Relaxed structures from a DFT study of SiF adsorbed on Ru/Si-terminated CsCl-type RuSi(110)

They can include metastable forms and reference structures, such as a clean host or a free molecule. Learned potentials proposed many of the starting structures, and made any amorphous part.

A slab (FRu32Si33), relaxed in rev-vdW-DF2 with the first 32 atoms held:
66
Lattice="10.1525 0 0 -3.3842 9.5719 0 0 0 22.5" pbc="T T F"
Ru 0.846 1.196 6
Si 3.384 1.196 6
Ru 5.922 1.196 6
Si 8.46 1.196 6
Si 0 3.59 6
Ru 2.538 3.59 6
Si 5.076 3.59 6
Ru 7.614 3.59 6
Ru -0.846 5.982 6
Si 1.692 5.982 6
Ru 4.23 5.982 6
Si 6.768 5.982 6
Si -1.692 8.375 6
Ru 0.846 8.375 6
Si 3.384 8.375 6
Ru 5.922 8.375 6
Si 0 0 8.072
Ru 2.538 0 8.072
Si 5.076 0 8.072
Ru 7.614 0 8.072
Ru -0.846 2.393 8.072
Si 1.692 2.393 8.072
Ru 4.23 2.393 8.072
Si 6.768 2.393 8.072
Si -1.692 4.786 8.072
Ru 0.846 4.786 8.072
Si 3.384 4.786 8.072
Ru 5.922 4.786 8.072
Ru -2.538 7.179 8.072
Si 0 7.179 8.072
Ru 2.538 7.179 8.072
Si 5.076 7.179 8.072
Ru 0.846 1.196 10.087
Ru 5.922 1.197 10.087
Si 5.048 3.55 10.142
Ru 2.539 3.589 10.087
Ru 7.591 3.605 10.124
Ru -0.869 6 10.124
Ru 4.252 5.965 10.124
Si -1.664 8.416 10.142
Ru 0.846 8.376 10.087
Ru 5.946 8.36 10.124
Si 3.384 1.196 10.179
Si 8.46 1.197 10.182
Si 0.01 3.582 10.177
Si 1.692 5.982 10.182
Si 6.768 5.983 10.208
Si 3.373 8.383 10.177
Ru 2.539 0.001 12.121
Ru 7.599 0.019 12.124
Ru -0.831 2.374 12.125
Ru 4.23 2.392 12.121
Ru 0.869 4.777 12.124
Ru 2.515 7.188 12.125
Si -1.613 4.73 12.208
Ru 5.924 4.789 12.211
Si 4.997 7.235 12.208
Ru 7.613 7.176 12.212
Si 5.074 0.001 12.285
Si 1.694 2.392 12.285
Si 6.771 2.399 12.295
Si 3.388 4.79 12.295
Si -0.004 7.174 12.295
Si 6.765 9.566 12.295
Si 6.768 5.982 13.976
F 6.767 5.983 15.576

A slab (FRu32Si33), relaxed in rev-vdW-DF2 with the first 32 atoms held:
66
Lattice="10.1525 0 0 -3.3842 9.5719 0 0 0 22.5" pbc="T T F"
Ru 0.846 1.196 6
Si 3.384 1.196 6
Ru 5.922 1.196 6
Si 8.46 1.196 6
Si 0 3.59 6
Ru 2.538 3.59 6
Si 5.076 3.59 6
Ru 7.614 3.59 6
Ru -0.846 5.982 6
Si 1.692 5.982 6
Ru 4.23 5.982 6
Si 6.768 5.982 6
Si -1.692 8.375 6
Ru 0.846 8.375 6
Si 3.384 8.375 6
Ru 5.922 8.375 6
Si 0 0 8.072
Ru 2.538 0 8.072
Si 5.076 0 8.072
Ru 7.614 0 8.072
Ru -0.846 2.393 8.072
Si 1.692 2.393 8.072
Ru 4.23 2.393 8.072
Si 6.768 2.393 8.072
Si -1.692 4.786 8.072
Ru 0.846 4.786 8.072
Si 3.384 4.786 8.072
Ru 5.922 4.786 8.072
Ru -2.538 7.179 8.072
Si 0 7.179 8.072
Ru 2.538 7.179 8.072
Si 5.076 7.179 8.072
Ru 0.846 1.197 10.124
Ru 5.922 1.197 10.094
Ru 2.55 3.606 10.078
Ru 7.645 3.568 10.122
Ru -0.846 5.983 10.095
Ru 4.231 5.982 10.092
Ru 0.815 8.397 10.123
Ru 5.911 8.36 10.078
Si 3.393 1.194 10.197
Si 8.452 1.199 10.197
Si -0.004 3.597 10.197
Si 5.088 3.592 10.175
Si 1.69 5.994 10.175
Si 6.77 5.971 10.175
Si -1.687 8.368 10.197
Si 3.373 8.374 10.175
Ru 4.262 2.413 12.125
Si 1.816 2.568 12.139
Ru 0.854 4.822 12.125
Ru 5.934 4.778 12.122
Ru 7.606 7.143 12.125
Ru 2.529 7.186 12.122
Si 6.645 9.399 12.136
Ru 4.198 9.553 12.125
Ru 2.47 0.048 12.218
Ru -0.778 2.345 12.217
Si 6.822 2.397 12.282
Si 8.473 4.736 12.28
Si 3.424 4.84 12.319
Si 5.039 7.124 12.318
Si -0.012 7.233 12.284
Si 1.638 9.566 12.283
Si 0.846 1.196 13.784
F 0.849 1.2 15.39
